Relaxed structures: Ir(111) on Bi2O3(010) (bismite structure)

The metal film is strained to fit the substrate, and the learned potential PET-MAD placed it. DFT then relaxed the substrate's upper half and the film's two nearest planes, with the rest of the film rigid.

The interface (32 Bi, 48 Ir and 48 O atoms), relaxed in r2SCAN+rVV10:
128
Lattice="-5.1909 -5.4016 0 9.7097 -5.4016 0 0 0 35.1303" pbc="T T F"
O 1.308 -6.751 5.5
O -0.952 -1.35 5.5
Bi -0.309 -5.429 5.571
Bi 7.141 -5.429 5.571
O 3.011 -9.305 6.56
O 0.752 -3.904 6.56
Bi 5.228 -8.331 6.684
Bi 2.968 -2.929 6.684
O -2.055 -4.035 6.834
O 5.395 -4.035 6.834
Bi 1.696 -7.738 7.325
O -0.876 -6.538 7.316
O 6.574 -6.538 7.316
Bi -0.563 -2.336 7.325
O 3.871 -6.848 7.411
O 1.611 -1.447 7.411
O 5.405 -9.269 8.543
Bi -2.478 -5.247 8.508
Bi 4.972 -5.247 8.508
O 3.145 -3.868 8.543
O -0.54 -3.952 9.518
O 6.91 -3.952 9.518
Bi 1.177 -5.293 9.622
Bi 8.627 -5.293 9.622
O 0.059 -6.836 10.712
O 7.51 -6.836 10.712
Bi 5.326 -7.865 10.757
Bi 3.067 -2.463 10.757
O 2.857 -6.67 10.879
O 0.598 -1.268 10.879
O 3.923 -9.563 11.366
O 1.664 -4.162 11.366
Bi 1.404 -8.346 11.454
O -3.024 -3.975 11.466
O 4.427 -3.975 11.466
Bi -0.855 -2.945 11.454
Bi -4.129 -5.523 12.61
Bi 3.322 -5.523 12.61
O -2.39 -6.896 12.72
O 5.06 -6.896 12.72
O 1.314 -6.911 13.61
O -0.955 -1.508 13.624
Bi -0.409 -5.527 13.689
Bi 7.037 -5.517 13.728
Bi 5.115 -8.298 14.849
O 0.712 -3.993 14.819
Bi 2.871 -2.902 14.848
O 2.956 -9.378 14.864
O -2.09 -4.16 14.952
O 5.354 -4.136 14.966
O -0.891 -6.639 15.434
O 3.747 -6.796 15.547
O 6.555 -6.633 15.475
Bi -0.638 -2.502 15.54
O 1.493 -1.398 15.528
Bi 1.604 -7.851 15.556
Bi -2.58 -5.277 16.697
Bi 4.85 -5.226 16.723
O 5.428 -9.245 16.825
O 3.183 -3.748 16.871
Bi 8.549 -5.38 17.662
O 6.814 -4.02 17.724
Bi 1.193 -5.348 17.833
O -0.605 -4.011 17.783
Bi 5.338 -7.848 18.86
O 0.113 -6.928 18.893
O 7.516 -6.898 18.865
O 2.823 -6.711 18.925
O 0.527 -1.309 18.915
Bi 3.15 -2.443 18.98
O 3.888 -9.564 19.308
O 1.698 -4.169 19.53
O -3.041 -4.008 19.519
O 4.486 -4.014 19.575
Bi 1.488 -8.442 19.666
Bi -0.848 -3.015 19.666
Bi -4.275 -5.388 20.545
Bi 3.339 -5.499 20.727
O 4.804 -7.345 20.945
O -2.516 -6.63 20.911
Ir 4.88 -7.767 22.934
Ir 4.635 -10.53 23.044
Ir -2.482 -6.5 22.97
Ir -2.394 -3.729 23.05
Ir 2.223 -9.204 23.053
Ir -0.093 -7.803 23.064
Ir 2.287 -6.505 23.068
Ir 7.365 -6.469 23.06
Ir -0.033 -5.113 23.066
Ir 4.998 -5.053 23.078
Ir 2.433 -3.776 23.069
Ir 0.029 -2.456 23.057
Ir 5.602 -9.187 25.147
Ir 3.243 -7.838 25.159
Ir 0.755 -6.49 25.222
Ir 5.695 -6.514 25.178
Ir -1.709 -5.167 25.169
Ir 3.303 -5.142 25.196
Ir 8.301 -5.134 25.194
Ir 0.874 -3.792 25.213
Ir 5.849 -3.787 25.231
Ir 3.418 -2.452 25.178
Ir -1.564 -2.441 25.217
Ir 1.034 -1.092 25.172
Ir 3.993 -9.219 27.332
Ir 1.566 -7.868 27.332
Ir 6.532 -7.868 27.332
Ir -0.862 -6.518 27.332
Ir 4.105 -6.518 27.332
Ir -3.289 -5.168 27.332
Ir 1.678 -5.168 27.332
Ir 6.644 -5.168 27.332
Ir -0.75 -3.817 27.332
Ir 4.217 -3.817 27.332
Ir 1.79 -2.467 27.332
Ir -0.638 -1.116 27.332
Ir 2.337 -9.219 29.546
Ir -0.09 -7.868 29.546
Ir 4.877 -7.868 29.546
Ir -2.517 -6.518 29.546
Ir 2.449 -6.518 29.546
Ir 7.416 -6.518 29.546
Ir -4.945 -5.168 29.546
Ir 0.022 -5.167 29.546
Ir 4.989 -5.168 29.546
Ir -2.405 -3.817 29.546
Ir 2.561 -3.817 29.546
Ir 0.134 -2.467 29.546

The substrate's slab alone (32 Bi and 48 O atoms), relaxed in r2SCAN+rVV10:
80
Lattice="-5.1909 -5.4016 0 9.7097 -5.4016 0 0 0 35.1303" pbc="T T F"
O 1.308 -6.751 5.5
O -0.952 -1.35 5.5
Bi -0.309 -5.429 5.571
Bi 7.141 -5.429 5.571
O 3.011 -9.305 6.56
O 0.752 -3.904 6.56
Bi 5.228 -8.331 6.684
Bi 2.968 -2.929 6.684
O -2.055 -4.035 6.834
O 5.395 -4.035 6.834
Bi 1.696 -7.738 7.325
O -0.876 -6.538 7.316
O 6.574 -6.538 7.316
Bi -0.563 -2.336 7.325
O 3.871 -6.848 7.411
O 1.611 -1.447 7.411
O 5.405 -9.269 8.543
Bi -2.478 -5.247 8.508
Bi 4.972 -5.247 8.508
O 3.145 -3.868 8.543
O -0.54 -3.952 9.518
O 6.91 -3.952 9.518
Bi 1.177 -5.293 9.622
Bi 8.627 -5.293 9.622
O 0.059 -6.836 10.712
O 7.51 -6.836 10.712
Bi 5.326 -7.865 10.757
Bi 3.067 -2.463 10.757
O 2.857 -6.67 10.879
O 0.598 -1.268 10.879
O 3.923 -9.563 11.366
O 1.664 -4.162 11.366
Bi 1.404 -8.346 11.454
O -3.024 -3.975 11.466
O 4.427 -3.975 11.466
Bi -0.855 -2.945 11.454
Bi -4.129 -5.523 12.61
Bi 3.322 -5.523 12.61
O -2.39 -6.896 12.72
O 5.06 -6.896 12.72
O 1.347 -6.891 13.572
O -0.913 -1.49 13.572
Bi -0.407 -5.521 13.671
Bi 7.044 -5.521 13.671
O 2.963 -9.375 14.803
Bi 5.13 -8.35 14.809
O 0.703 -3.974 14.803
Bi 2.87 -2.949 14.809
O -2.056 -4.165 14.906
O 5.394 -4.165 14.906
O -0.87 -6.676 15.394
O 6.58 -6.676 15.394
Bi 1.607 -7.861 15.517
Bi -0.652 -2.46 15.517
O 3.786 -6.841 15.554
O 1.527 -1.44 15.554
Bi -2.552 -5.295 16.649
Bi 4.899 -5.295 16.649
O 5.44 -9.357 16.742
O 3.181 -3.956 16.742
O -0.582 -3.89 17.741
O 6.868 -3.89 17.741
Bi 1.244 -5.255 17.766
Bi 8.695 -5.255 17.766
Bi 5.423 -7.746 18.943
O 0.149 -6.861 18.859
O 7.599 -6.861 18.859
Bi 3.164 -2.344 18.943
O 2.851 -6.55 18.958
O 0.591 -1.149 18.958
O 3.934 -9.447 19.438
O 1.675 -4.045 19.438
Bi 1.503 -8.341 19.593
Bi -0.757 -2.94 19.593
O -2.971 -3.913 19.707
O 4.479 -3.913 19.707
Bi -4.03 -5.438 20.698
Bi 3.421 -5.439 20.698
O -2.411 -6.761 20.766
O 5.04 -6.761 20.766

The strained film alone (48 Ir atoms), relaxed in r2SCAN+rVV10:
48
Lattice="-5.1909 -5.4016 0 9.7097 -5.4016 0 0 0 35.1303" pbc="T T F"
Ir 3.87 -10.166 22.909
Ir 1.442 -8.816 22.909
Ir 6.409 -8.816 22.909
Ir -0.985 -7.466 22.909
Ir 3.982 -7.466 22.909
Ir -3.413 -6.115 22.909
Ir 1.554 -6.115 22.909
Ir 6.521 -6.115 22.909
Ir -0.873 -4.765 22.909
Ir 4.094 -4.765 22.909
Ir 1.666 -3.414 22.909
Ir -0.761 -2.064 22.909
Ir 4.785 -8.843 25.047
Ir 2.358 -7.492 25.047
Ir 7.325 -7.492 25.047
Ir -0.07 -6.142 25.047
Ir 4.897 -6.142 25.047
Ir -2.497 -4.791 25.047
Ir 2.47 -4.791 25.047
Ir 7.437 -4.791 25.047
Ir 0.042 -3.441 25.047
Ir 5.009 -3.441 25.047
Ir 2.582 -2.091 25.047
Ir 0.154 -0.74 25.047
Ir 3.158 -8.864 27.184
Ir 0.73 -7.514 27.184
Ir 5.697 -7.514 27.184
Ir -1.697 -6.163 27.184
Ir 3.27 -6.163 27.184
Ir 8.237 -6.163 27.184
Ir -4.125 -4.813 27.184
Ir 0.842 -4.813 27.184
Ir 5.809 -4.813 27.184
Ir -1.585 -3.462 27.184
Ir 3.382 -3.462 27.184
Ir 0.954 -2.112 27.184
Ir 3.929 -10.214 29.398
Ir 1.502 -8.864 29.398
Ir -0.925 -7.513 29.398
Ir 4.042 -7.513 29.398
Ir -3.353 -6.163 29.398
Ir 1.614 -6.163 29.398
Ir 6.581 -6.163 29.398
Ir -0.813 -4.813 29.398
Ir 4.154 -4.813 29.398
Ir -3.241 -3.462 29.398
Ir 1.726 -3.462 29.398
Ir -0.701 -2.112 29.398
